Relaxed structures from a DFT study of a vacancy of O next to a vacancy of Ti in TiO2 (P42/mnm)

They can include metastable forms, forms that only their symmetry keeps from distorting, and reference structures, such as a clean host or a free molecule. Many lattices were held, and may come from another functional. Learned potentials proposed many of the starting structures, and made any amorphous part.

A supercell with the defect (95 O and 47 Ti atoms, charge -2), relaxed in r2SCAN:
142
Lattice="0 9.1924 8.8595 9.1924 0 -8.8595 0 9.1924 -8.8595" pbc="T T T"
O 7.782 7.872 -14.774
O 8.307 5.526 -13.296
O 5.5 8.308 -13.294
O 8.317 10.069 -13.264
Ti 6.98 11.411 -13.314
Ti 9.147 4.585 -11.814
O 7.799 7.799 -11.797
Ti 4.573 9.198 -11.815
O 6.008 10.588 -11.828
O 7.797 12.377 -11.826
Ti 9.182 13.807 -11.814
Ti 9.178 9.198 -11.692
O 8.283 5.494 -10.319
Ti 6.896 6.906 -10.328
O 5.495 8.303 -10.337
O 3.698 10.087 -10.344
O 8.288 10.097 -10.305
Ti 6.884 11.487 -10.345
O 5.51 12.875 -10.325
O 8.298 14.688 -10.344
O 5.974 6.017 -8.86
O 3.193 7.8 -8.858
O 7.793 7.796 -8.854
Ti 4.596 9.185 -8.859
O 5.985 10.597 -8.867
O 3.214 12.401 -8.859
O 7.787 12.399 -8.867
O 5.985 15.172 -8.861
O 7.815 3.162 -8.812
Ti 9.187 9.202 -8.758
Ti 6.69 2.505 -7.4
O 5.439 3.754 -7.394
O 3.677 5.518 -7.371
O 8.278 5.485 -7.383
Ti 6.901 6.895 -7.356
Ti 2.195 6.996 -7.396
O 5.495 8.304 -7.386
O 3.685 10.075 -7.373
O 8.284 10.102 -7.378
Ti 2.251 11.434 -7.431
Ti 6.876 11.51 -7.38
O 5.492 12.893 -7.381
O 8.31 14.701 -7.373
Ti 6.953 16.136 -7.43
O 0.918 8.276 -7.242
O 6.065 1.359 -5.967
O 7.835 3.129 -5.968
O 3.189 3.222 -5.912
Ti 4.529 4.669 -5.895
O 1.419 5.969 -5.873
O 5.973 6.006 -5.913
O 3.226 7.775 -5.873
O 7.789 7.792 -5.911
Ti 4.58 9.174 -5.906
O 1.321 10.603 -5.915
O 5.985 10.6 -5.91
O 3.198 12.382 -5.883
O 7.786 12.401 -5.91
Ti 4.589 13.789 -5.896
O 6.003 15.188 -5.884
Ti 0.161 9.031 -5.776
O 5.511 3.685 -4.47
O 3.72 0.917 -4.449
Ti 2.304 2.318 -4.382
O 3.712 5.483 -4.399
O 8.277 5.474 -4.449
Ti 2.371 6.834 -4.402
Ti 6.875 6.89 -4.381
O 0.94 8.253 -4.364
O 5.498 8.31 -4.42
O 3.668 10.079 -4.437
O 8.281 10.107 -4.436
Ti 2.302 11.516 -4.447
Ti 6.922 11.472 -4.449
O 0.885 12.884 -4.435
O 5.498 12.888 -4.437
O 3.702 14.684 -4.436
Ti 2.328 16.058 -4.415
Ti 6.862 16.077 -4.449
O 3.214 3.206 -2.972
Ti 4.688 4.505 -2.956
O 5.987 5.98 -2.972
O 7.793 7.784 -2.971
Ti 4.613 9.243 -2.955
O 5.948 10.625 -2.967
O 3.188 12.385 -2.962
O 7.761 12.439 -2.966
O 1.406 15.155 -2.985
O 6 15.196 -2.962
O 3.228 16.979 -2.983
O 1.41 5.986 -2.941
O 3.208 7.784 -2.939
O 1.394 10.586 -2.938
Ti 4.658 13.723 -2.939
O 8.226 10.161 -1.609
O 0.958 17.428 -1.594
O 0.88 3.7 -1.484
O 3.706 5.487 -1.483
Ti 2.317 6.871 -1.488
O 5.494 8.314 -1.484
O 3.7 10.103 -1.46
Ti 6.969 11.416 -1.454
Ti 2.283 11.486 -1.47
O 0.889 12.89 -1.477
O 3.685 14.7 -1.526
Ti 2.215 16.16 -1.471
Ti 2.249 2.261 -1.413
Ti 6.934 6.946 -1.412
O 0.903 8.289 -1.449
O 5.47 12.915 -1.449
Ti 4.475 13.911 -0.068
O 1.431 1.463 0.003
Ti 0.016 4.598 0.001
Ti 4.563 4.632 0.012
O 1.4 5.991 0.007
O 3.203 7.795 0.007
O 7.731 7.764 0.005
Ti 4.596 9.177 0
O 1.398 10.593 0.006
O 6.033 10.572 0.048
O 3.176 12.413 -0.001
Ti -0.001 13.78 0.001
O 1.391 15.192 0.004
O 0.911 3.719 1.475
O 3.692 5.502 1.484
Ti 2.288 6.912 1.483
O 0.905 8.291 1.49
O 5.475 8.282 1.475
O 3.71 10.11 1.477
Ti 2.305 11.491 1.504
O 0.89 12.891 1.474
Ti 0.019 4.596 2.949
O 1.399 5.988 2.943
O 3.206 7.796 2.944
Ti 4.603 9.18 2.949
O 1.403 10.598 2.948
Ti 0.026 13.813 2.955
Ti 0.014 9.184 3.068
O 0.912 8.282 4.417
O 0.884 12.889 4.44
O 1.41 10.593 5.888
Ti 0.008 9.187 6.066
